Relaxed surfaces of LaWN2 (Pnma)

Miller indices refer to the conventional cell with roughly a = 5.9 Å, b = 3.3 Å, c = 11.2 Å. A slab's termination, or an adsorbate's site, needn't be the most stable one. Unless it was free, the lattice is the bulk crystal's, which may come from another functional.

A (112) slab (12 La, 24 N and 12 W atoms), relaxed in RPBE:
48
Lattice="6.9125 0 0 3.3151 12.4478 0 0 0 23.3509" pbc="T T F"
N 2.795 4.222 7.98
N 4.656 7.38 8.313
La 3.278 1.913 8.565
N 1.154 0.528 8.855
La 2.385 7.879 8.95
N 7.129 9.671 8.912
La 9.362 11.544 8.935
La 5.102 5.154 9.001
N 7.401 6.266 9.105
W 5.826 11.196 9.217
W 1.622 4.682 9.307
N 4.162 9.922 9.305
W 6.904 2.159 9.42
W 5.6 8.455 9.514
N 7.153 12.308 10.16
N 5.124 2.593 10.275
N 1.614 2.907 10.402
N 2.939 5.741 10.486
W 4.224 9.852 11.418
La 1.593 0.574 11.516
W 5.218 0.831 11.547
N 9.687 11.534 11.498
La 7.674 10.085 11.645
La 7.526 6.561 11.706
N 5.65 8.242 11.69
N 2.638 8.405 11.661
W 6.667 3.368 11.804
La 3.38 3.625 11.835
N 5.513 5.112 11.853
W 4.064 6.794 11.933
N 3.359 1.292 12.949
N 5.348 10.905 12.865
N 6.761 1.606 13.076
N 8.048 4.338 13.191
W 2.688 8.192 13.837
W 4.981 2.039 13.931
N 4.126 6.724 14.045
W 6.666 11.964 14.044
W 2.462 5.451 14.134
N 7.799 10.38 14.246
La 3.185 11.492 14.35
La 5.839 5.102 14.416
N 8.071 6.975 14.439
La 5.902 8.767 14.401
N 3.819 3.671 14.496
La 1.694 2.286 14.786
N 3.632 9.266 15.038
N 5.492 12.424 15.371

A (112) slab with C added as an adsorbate (1 C, 12 La, 24 N and 12 W atoms), relaxed in RPBE with the first 30 atoms held:
49
Lattice="6.9125 0 0 3.3151 12.4478 0 0 0 23.3509" pbc="T T F"
N 2.795 4.222 6.73
N 4.656 7.38 7.063
La 3.278 1.913 7.315
N 1.154 0.528 7.605
La 2.385 7.879 7.7
N 7.129 9.671 7.662
La 9.362 11.544 7.685
La 5.102 5.154 7.751
N 7.401 6.266 7.855
W 5.826 11.196 7.967
W 1.622 4.682 8.057
N 4.162 9.922 8.055
W 6.904 2.159 8.17
W 5.6 8.455 8.264
N 7.153 12.308 8.91
N 5.124 2.593 9.025
N 1.614 2.907 9.152
N 2.939 5.741 9.236
W 4.224 9.852 10.168
N 9.687 11.534 10.248
La 1.593 0.574 10.266
W 5.218 0.831 10.297
N 5.65 8.242 10.44
N 2.638 8.405 10.411
La 7.674 10.085 10.395
La 7.526 6.561 10.456
W 6.667 3.368 10.554
La 3.38 3.625 10.585
N 5.513 5.112 10.603
W 4.064 6.794 10.683
N 5.339 10.881 11.594
N 3.422 1.272 11.662
N 6.825 1.637 11.842
N 1.171 4.365 12.038
W 2.595 8.291 12.59
W 5.041 1.827 12.777
N 4.096 6.834 12.754
W 6.721 11.954 12.815
N 7.831 10.322 12.947
W 2.388 5.601 12.951
La 5.86 8.792 13.147
La 3.223 11.483 13.118
La 5.76 5.149 13.159
N 7.966 7.086 13.213
La 1.747 2.258 13.596
C 4.145 3.252 13.786
N 3.59 9.285 13.823
N 3.365 4.284 14.121
N 5.492 12.369 14.106

A (112) slab with C added as an adsorbate (1 C, 12 La, 24 N and 12 W atoms), relaxed in RPBE with the first 30 atoms held:
49
Lattice="6.9125 0 0 3.3151 12.4478 0 0 0 23.3509" pbc="T T F"
N 2.795 4.222 6.73
N 4.656 7.38 7.063
La 3.278 1.913 7.315
N 1.154 0.528 7.605
La 2.385 7.879 7.7
N 7.129 9.671 7.662
La 9.362 11.544 7.685
La 5.102 5.154 7.751
N 7.401 6.266 7.855
W 5.826 11.196 7.967
W 1.622 4.682 8.057
N 4.162 9.922 8.055
W 6.904 2.159 8.17
W 5.6 8.455 8.264
N 7.153 12.308 8.91
N 5.124 2.593 9.025
N 1.614 2.907 9.152
N 2.939 5.741 9.236
W 4.224 9.852 10.168
N 9.687 11.534 10.248
La 1.593 0.574 10.266
W 5.218 0.831 10.297
N 5.65 8.242 10.44
N 2.638 8.405 10.411
La 7.674 10.085 10.395
La 7.526 6.561 10.456
W 6.667 3.368 10.554
La 3.38 3.625 10.585
N 5.513 5.112 10.603
W 4.064 6.794 10.683
N 5.351 10.893 11.592
N 3.433 1.282 11.691
N 6.806 1.6 11.803
N 8.009 4.379 11.993
W 2.56 8.293 12.601
N 4.063 6.828 12.741
W 5.066 1.763 12.812
W 6.714 11.927 12.804
N 7.833 10.303 12.944
W 2.399 5.573 12.95
La 5.853 8.776 13.142
La 3.237 11.473 13.113
La 5.783 5.157 13.16
N 7.911 7.106 13.191
La 1.708 2.265 13.493
C 3.464 4.162 13.814
N 3.561 9.273 13.833
N 4.262 3.112 13.945
N 5.519 12.353 14.116

A (112) slab (12 La, 24 N and 12 W atoms), relaxed in RPBE with the first 30 atoms held:
48
Lattice="6.9125 0 0 3.3151 12.4478 0 0 0 23.3509" pbc="T T F"
N 2.795 4.222 6.73
N 4.656 7.38 7.063
La 3.278 1.913 7.315
N 1.154 0.528 7.605
La 2.385 7.879 7.7
N 7.129 9.671 7.662
La 9.362 11.544 7.685
La 5.102 5.154 7.751
N 7.401 6.266 7.855
W 5.826 11.196 7.967
W 1.622 4.682 8.057
N 4.162 9.922 8.055
W 6.904 2.159 8.17
W 5.6 8.455 8.264
N 7.153 12.308 8.91
N 5.124 2.593 9.025
N 1.614 2.907 9.152
N 2.939 5.741 9.236
W 4.224 9.852 10.168
N 9.687 11.534 10.248
La 1.593 0.574 10.266
W 5.218 0.831 10.297
N 5.65 8.242 10.44
N 2.638 8.405 10.411
La 7.674 10.085 10.395
La 7.526 6.561 10.456
W 6.667 3.368 10.554
La 3.38 3.625 10.585
N 5.513 5.112 10.603
W 4.064 6.794 10.683
N 5.345 10.899 11.6
N 3.398 1.35 11.766
N 6.903 1.659 11.877
N 8.036 4.367 11.999
W 2.641 8.262 12.589
W 5.174 1.751 12.685
N 4.097 6.777 12.762
W 6.695 11.938 12.82
W 2.372 5.531 12.914
N 7.826 10.359 12.982
La 5.897 8.731 13.15
La 5.591 4.976 13.23
N 8.016 7.111 13.232
La 3.24 11.479 13.155
La 1.857 2.325 13.705
N 3.636 9.282 13.81
N 3.282 4.201 13.938
N 5.526 12.374 14.155
